Relaxed structures from a DFT study of one Re atom on free-standing graphene with a six-atom hole (one ring) whose 6 rim atoms each carry one H

They can include metastable forms and reference structures, such as a clean host or a free molecule. Learned potentials proposed many of the starting structures, and made any amorphous part.

A slab (C66H6Re, net moment 1 μB), relaxed in r2SCAN+rVV10:
73
Lattice="14.7285 0 0 -7.3642 12.7552 0 0 0 14" pbc="T T F"
H 13.051 0.903 5.826
H 0.055 1.905 5.82
C 12.253 2.857 6.324
C -1.239 3.571 6.324
C 12.273 1.421 6.382
C -0.005 2.834 6.381
C 11.038 0.708 6.529
C 1.231 3.548 6.528
C 11.027 3.556 6.469
C -1.231 4.982 6.469
C 11.038 4.972 6.52
C -2.463 5.68 6.52
C -0.003 5.672 6.55
C 8.59 0.704 6.635
C 9.824 1.411 6.581
C 2.467 2.837 6.598
C 7.364 2.836 6.643
C 9.816 2.838 6.55
C 3.692 3.549 6.63
C 8.591 3.544 6.606
C 1.228 4.952 6.58
C 3.685 4.965 6.641
C 8.589 4.96 6.617
C 2.458 5.666 6.635
C 9.816 5.674 6.596
C -2.46 7.091 6.596
C -0.002 7.086 6.606
C 9.819 7.086 6.648
C -3.684 7.793 6.648
C -1.227 7.796 6.617
C 1.224 7.794 6.643
C 2.443 11.332 6.631
C 1.22 12.045 6.641
C 3.672 12.035 6.6
C 3.68 0.724 6.69
C 6.142 0.708 6.671
H 1.56 0.919 6.698
C 2.5 1.446 6.658
C 4.915 1.421 6.669
C 7.366 1.413 6.652
C 4.913 2.835 6.654
C 6.144 3.544 6.655
C 6.141 4.96 6.658
C 4.911 5.671 6.662
C 7.364 5.665 6.656
C 2.455 7.082 6.652
C 4.907 7.082 6.678
C 7.363 7.085 6.686
C 3.678 7.789 6.672
C 6.137 7.788 6.7
C 8.59 7.79 6.696
C -3.679 9.21 6.695
C -1.225 9.209 6.656
C 1.221 9.205 6.655
C 3.674 9.209 6.671
C 6.146 9.204 6.728
C 8.581 9.203 6.744
C -4.898 9.924 6.744
C -2.455 9.919 6.686
C -0.003 9.916 6.658
C 2.45 9.917 6.655
C 4.896 9.929 6.692
C -2.451 11.334 6.699
C -0.005 11.337 6.662
C 4.86 11.312 6.66
H 5.786 11.863 6.7
C -3.681 12.033 6.726
C -1.224 12.045 6.678
C 7.362 9.864 6.767
H 7.36 10.94 6.806
C -4.86 11.311 6.765
H -5.791 11.85 6.802
Re -1.176 2.047 8.18

A slab (C66H6Re, net moment 3 μB), relaxed in r2SCAN+rVV10:
73
Lattice="14.7285 0 0 -7.3642 12.7552 0 0 0 14" pbc="T T F"
H 7.409 10.86 5.837
H 5.675 11.857 5.817
C 6.112 9.194 6.336
C 4.876 9.907 6.327
C 7.346 9.932 6.401
C 4.897 11.344 6.378
C 4.889 7.086 6.529
C 3.661 7.794 6.524
C 6.12 7.784 6.482
C 3.65 9.209 6.469
C 2.438 9.929 6.546
C 3.661 12.058 6.517
C 8.572 0.722 6.638
C 11.023 0.731 6.583
C 9.794 1.435 6.621
C 12.212 1.454 6.637
C 9.802 2.849 6.649
C 6.124 4.97 6.629
C 4.891 5.676 6.607
C 7.349 5.68 6.618
C 2.438 7.092 6.599
C 7.348 7.094 6.565
C 9.809 7.1 6.65
C 1.211 7.806 6.618
C 8.579 7.815 6.6
C 1.213 9.223 6.605
C 8.581 9.218 6.552
C -4.911 9.93 6.625
C -0.013 9.931 6.646
C 2.447 11.355 6.573
C 1.213 12.063 6.631
C 6.127 0.721 6.691
H 13.139 0.904 6.672
C 4.9 1.433 6.717
C 7.347 1.43 6.668
C 4.897 2.847 6.701
C 12.247 2.837 6.674
C 7.348 2.85 6.665
C -1.231 3.563 6.714
C 1.204 3.564 6.745
C 3.673 3.557 6.708
C 6.126 3.558 6.668
C 8.572 3.561 6.657
C 11.025 3.558 6.662
C -1.241 4.978 6.694
C 1.212 4.977 6.697
C 3.668 4.973 6.657
C 8.575 4.972 6.651
C 11.029 4.977 6.671
C -2.47 5.685 6.678
C -0.014 5.682 6.684
C 2.442 5.681 6.653
C 9.806 5.685 6.659
C -2.466 7.095 6.669
C -0.013 7.102 6.657
C -3.692 7.802 6.656
C -1.237 7.807 6.664
C -3.686 9.218 6.652
C -1.233 9.222 6.664
C -2.465 9.931 6.672
C -4.878 11.321 6.688
C -2.463 11.345 6.689
C -0.011 11.353 6.655
H -5.819 11.847 6.73
C -3.698 12.043 6.717
C -1.236 12.058 6.684
C 3.67 0.734 6.75
H 1.56 0.918 6.832
C 2.491 1.457 6.787
H -0.017 1.827 6.789
C 2.453 2.842 6.756
C -0.015 2.903 6.755
Re 6.164 10.738 8.183

A slab (C66H6Re, net moment 3 μB), relaxed in r2SCAN+rVV10:
73
Lattice="14.7285 0 0 -7.3642 12.7552 0 0 0 14" pbc="T T F"
H 13.11 0.944 5.651
C 12.327 1.39 6.259
C 11.068 0.694 6.424
C 12.299 2.826 6.431
H 5.825 11.843 6.405
C 3.705 12.011 6.442
C 8.618 0.691 6.514
C 7.394 1.4 6.541
C 9.841 1.406 6.466
H 0.018 1.79 6.471
C 7.393 2.821 6.535
C 9.839 2.823 6.47
C 0.031 2.868 6.493
C -1.185 3.542 6.47
C 1.249 3.532 6.545
C 8.618 3.528 6.511
C 11.071 3.528 6.478
C 8.618 4.943 6.538
C 11.076 4.946 6.529
C -1.193 4.956 6.521
C -2.425 5.657 6.537
C 0.033 5.655 6.546
C 9.85 5.652 6.549
C 3.711 9.191 6.533
C 2.484 9.9 6.529
C 4.931 9.907 6.514
C 2.476 11.311 6.501
C 4.898 11.295 6.451
C 1.253 12.028 6.523
C 3.718 0.704 6.624
C 6.174 0.691 6.575
H 1.604 0.892 6.649
C 2.537 1.428 6.622
C 4.947 1.404 6.593
C 2.5 2.813 6.583
C 4.943 2.818 6.577
C 3.72 3.529 6.575
C 6.172 3.529 6.557
C 1.26 4.947 6.551
C 3.716 4.947 6.564
C 6.17 4.942 6.555
C 7.395 5.646 6.555
C 2.49 5.654 6.562
C 4.94 5.652 6.559
C -2.424 7.069 6.568
C 0.033 7.074 6.562
C 2.489 7.067 6.559
C 4.939 7.064 6.554
C 7.396 7.066 6.568
C 9.854 7.063 6.577
C -3.648 7.772 6.587
C -1.192 7.779 6.571
C 1.257 7.778 6.561
C 3.713 7.772 6.553
C 6.169 7.769 6.559
C 8.623 7.769 6.586
C -3.643 9.191 6.61
C -1.191 9.192 6.582
C 1.255 9.191 6.553
C 6.179 9.183 6.556
C 8.614 9.184 6.611
C 7.396 9.845 6.597
C -4.864 9.906 6.633
C -2.42 9.902 6.604
C 0.032 9.899 6.566
H 7.395 10.921 6.62
C -2.417 11.316 6.611
C 0.031 11.321 6.559
C -3.646 12.015 6.638
C -1.19 12.03 6.583
C -4.827 11.291 6.657
H -5.759 11.829 6.682
Re 12.379 1.262 8.349

A slab (C66H6Re, net moment 5 μB), relaxed in r2SCAN+rVV10:
73
Lattice="14.7285 0 0 -7.3642 12.7552 0 0 0 14" pbc="T T F"
H -1.038 1.804 5.533
H -7.25 12.558 6.884
Re -0.712 1.233 7.029
C 12.251 1.449 7.819
C -0.018 2.869 7.822
C 12.241 2.875 7.946
C -1.248 3.59 7.948
C 11.053 0.722 8.023
C 1.21 3.542 8.029
C 11.024 3.572 8.037
C -1.243 4.993 8.039
C 9.826 1.43 8.096
C 2.457 2.839 8.125
C 9.809 2.85 8.085
C 8.582 3.555 8.146
C 1.211 4.96 8.1
C 11.031 4.988 8.111
C -2.473 5.695 8.112
C -0.01 5.684 8.086
C -0.008 7.099 8.146
C 2.443 11.344 8.147
C 3.675 12.046 8.115
C 6.139 0.718 8.209
C 8.591 0.718 8.151
C 4.909 1.429 8.213
C 7.364 1.425 8.176
C 2.494 1.454 8.226
C 4.903 2.843 8.185
C 7.358 2.847 8.172
C 3.681 3.554 8.154
C 6.135 3.553 8.185
C 3.674 4.971 8.158
C 6.131 4.968 8.197
C 8.58 4.971 8.185
C 2.444 5.673 8.152
C 4.899 5.678 8.192
C 7.355 5.674 8.219
C 9.807 5.687 8.189
C -2.467 7.104 8.19
C 2.446 7.089 8.173
C 4.898 7.09 8.219
C -1.233 7.809 8.186
C 1.218 7.805 8.169
C 3.671 7.797 8.203
C -1.229 9.22 8.222
C 1.217 9.218 8.182
C 3.67 9.217 8.204
C -0.005 9.928 8.197
C 2.448 9.929 8.178
C 4.892 9.936 8.249
C 4.856 11.322 8.212
C -0.005 11.35 8.193
C -1.227 12.057 8.225
C 1.22 12.058 8.156
C 3.676 0.73 8.262
H 1.543 0.938 8.29
C 7.355 7.094 8.272
C 9.812 7.097 8.259
C -3.689 7.805 8.26
C 6.128 7.796 8.272
C 8.581 7.8 8.31
C -3.683 9.222 8.313
C 6.139 9.211 8.32
C -2.459 9.931 8.277
C -2.454 11.345 8.279
H 5.778 11.887 8.271
C -3.684 12.042 8.331
C 8.574 9.212 8.384
C -4.903 9.935 8.387
C 7.354 9.872 8.404
C -4.864 11.32 8.411
H 7.351 10.946 8.46
H -5.793 11.86 8.467

A slab (C66H6Re, net moment 3 μB), relaxed in r2SCAN+rVV10:
73
Lattice="14.7285 0 0 -7.3642 12.7552 0 0 0 14" pbc="T T F"
H 14.508 0.17 5.615
H 1.573 0.928 6.534
C 2.479 1.478 6.805
C 3.66 0.75 6.91
C -0.039 2.878 6.944
C 2.437 2.863 6.883
C 1.187 3.57 6.906
C 1.199 4.991 6.93
C -0.02 5.71 6.949
H 7.34 10.974 6.912
C -2.467 11.368 6.945
C -3.699 12.065 6.93
C 6.121 0.741 7.01
Re -0.553 0.96 7.021
C 7.346 1.449 7.05
C 4.889 1.452 6.983
C 4.885 2.867 6.994
C -1.252 3.612 6.981
C 3.661 3.576 6.963
C 6.115 3.577 7.032
C 11.013 3.591 7.049
C -1.254 5.013 6.971
C 3.658 4.994 6.984
C 6.114 4.989 7.039
C 8.564 4.994 7.049
C 11.019 5.01 7.021
C -2.486 5.717 6.99
C 2.431 5.702 6.955
C 4.883 5.7 7.023
C 7.341 5.696 7.047
C 9.795 5.71 7.031
C -2.48 7.127 6.975
C -0.018 7.127 6.956
C 2.435 7.117 6.972
C 4.884 7.113 7.036
C 7.342 7.117 7.046
C 9.798 7.12 7.015
C -3.703 7.829 6.983
C -1.244 7.835 6.962
C 1.207 7.833 6.965
C 3.66 7.824 7.007
C 8.567 7.823 7.029
C -3.696 9.246 6.962
C -1.241 9.245 6.962
C 1.207 9.247 6.988
C 3.66 9.246 7.032
C 8.56 9.237 7.003
C 7.343 9.898 6.997
C -4.917 9.959 6.973
C -2.472 9.955 6.954
C -0.015 9.954 6.978
C 2.438 9.957 7.028
C -4.882 11.343 6.976
C -0.015 11.376 6.997
H -5.814 11.882 7.044
C -1.239 12.082 6.978
C 1.208 12.084 7.043
C 8.574 0.744 7.073
C 11.043 0.756 7.135
C 9.806 1.456 7.102
C 12.256 1.472 7.103
C 7.34 2.87 7.055
C 9.792 2.871 7.075
C 12.225 2.889 7.054
C 8.563 3.578 7.063
C 6.115 7.82 7.058
C 6.128 9.234 7.064
C 4.883 9.959 7.1
C 2.436 11.372 7.064
C 4.843 11.344 7.217
C 3.665 12.075 7.15
H 5.776 11.85 7.487
H -0.009 0.21 8.385

A slab (C66H6Re, net moment 3 μB), relaxed in r2SCAN+rVV10:
73
Lattice="14.7285 0 0 -7.3642 12.7552 0 0 0 14" pbc="T T F"
H 13.674 1.815 5.554
H 7.471 12.563 6.895
Re 14.01 1.238 7.046
C 12.25 1.45 7.849
C -0.019 2.87 7.842
C 12.241 2.876 7.973
C 1.21 3.543 8.047
C -1.248 3.591 7.97
C 11.053 0.723 8.056
C 9.826 1.431 8.127
C 2.457 2.84 8.136
C 9.809 2.851 8.11
C 11.024 3.573 8.06
C -1.244 4.994 8.057
C 1.211 4.96 8.121
C 11.031 4.989 8.126
C -2.473 5.696 8.125
C -0.01 5.685 8.106
C 3.675 12.047 8.148
C 6.139 0.719 8.222
C 8.591 0.72 8.178
C 4.909 1.43 8.22
C 7.364 1.426 8.198
C 2.494 1.455 8.225
C 4.903 2.845 8.199
C 7.358 2.848 8.192
C 3.681 3.555 8.169
C 6.135 3.554 8.203
C 8.582 3.556 8.167
C 3.674 4.972 8.179
C 6.13 4.969 8.214
C 8.58 4.972 8.199
C 2.444 5.673 8.174
C 4.899 5.679 8.212
C 7.355 5.674 8.232
C 9.807 5.688 8.198
C -2.467 7.105 8.196
C -0.008 7.1 8.164
C 2.446 7.09 8.198
C 4.898 7.09 8.239
C -1.233 7.81 8.196
C 1.218 7.806 8.192
C 3.67 7.798 8.226
C -1.229 9.222 8.229
C 1.217 9.219 8.206
C 3.67 9.218 8.229
C -0.005 9.929 8.214
C 2.448 9.93 8.206
C 2.443 11.345 8.178
C 4.856 11.323 8.242
C -0.005 11.351 8.212
C -1.226 12.058 8.235
C 1.22 12.059 8.183
C 3.676 0.731 8.258
H 1.544 0.938 8.282
C 7.355 7.094 8.277
C 9.811 7.098 8.257
C -3.69 7.806 8.257
C 6.128 7.797 8.283
C 8.581 7.801 8.305
C -3.683 9.223 8.302
C 6.139 9.211 8.329
C -2.459 9.932 8.273
C 4.892 9.937 8.271
C -2.454 11.346 8.276
H 5.778 11.887 8.304
C -3.684 12.043 8.317
C 8.574 9.213 8.37
C -4.903 9.936 8.366
C 7.355 9.873 8.396
H 7.353 10.947 8.446
C -4.865 11.321 8.386
H -5.795 11.861 8.43

A slab (C66H6Re, net moment 3 μB), relaxed in r2SCAN+rVV10:
73
Lattice="14.7285 0 0 -7.3642 12.7552 0 0 0 14" pbc="T T F"
H 7.375 12.601 5.718
H 1.578 0.901 6.514
Re 14.141 0.997 6.744
C 2.486 1.476 6.705
C -0.033 2.883 6.694
C 2.442 2.865 6.712
C 1.195 3.577 6.693
C 12.238 1.47 6.813
C -1.254 3.61 6.801
C 3.664 3.578 6.807
C 1.202 4.992 6.771
C 3.661 4.997 6.84
C -0.021 5.709 6.838
C 2.435 5.703 6.819
C 6.12 0.742 6.906
C 8.569 0.742 6.9
C 3.66 0.751 6.85
C 11.028 0.753 6.871
C 7.343 1.449 6.911
C 4.891 1.454 6.882
C 9.8 1.455 6.896
C 4.887 2.868 6.863
C 7.34 2.871 6.927
C 9.792 2.873 6.929
C 12.225 2.892 6.851
C 6.117 3.578 6.911
C 11.012 3.592 6.934
C -1.253 5.011 6.874
C 6.116 4.992 6.938
C -2.484 5.715 6.945
C 4.885 5.703 6.912
C -0.019 7.125 6.879
C 2.436 7.118 6.869
C -1.245 7.832 6.927
C 1.206 7.832 6.875
C 3.66 7.825 6.924
C -1.242 9.244 6.93
C 1.205 9.244 6.891
C 3.658 9.246 6.949
C -0.019 9.952 6.899
C 2.435 9.955 6.91
C -2.47 11.367 6.932
C -0.02 11.374 6.892
C 2.431 11.37 6.898
C -3.702 12.064 6.947
C -1.243 12.08 6.902
C 1.204 12.083 6.885
C 3.658 12.074 6.928
C 8.564 3.579 6.951
C 8.565 4.994 6.987
C 11.019 5.01 6.968
C 7.341 5.698 6.99
C 9.795 5.71 7.002
C -2.479 7.126 6.963
C 4.885 7.115 6.955
C 7.342 7.118 7.038
C 9.799 7.12 7.034
C -3.702 7.828 7.012
C 6.115 7.821 7.031
C -3.697 9.246 7.02
C -2.473 9.954 6.964
C 4.88 9.963 7.035
C 4.837 11.349 7.043
C 8.569 7.823 7.072
C 6.128 9.236 7.093
C 8.563 9.235 7.126
C -4.916 9.959 7.088
C -4.881 11.347 7.072
C 7.345 9.897 7.16
H 7.351 10.973 7.204
H -5.81 11.89 7.155
H 5.777 11.877 7.224
H -0.237 0.563 8.282
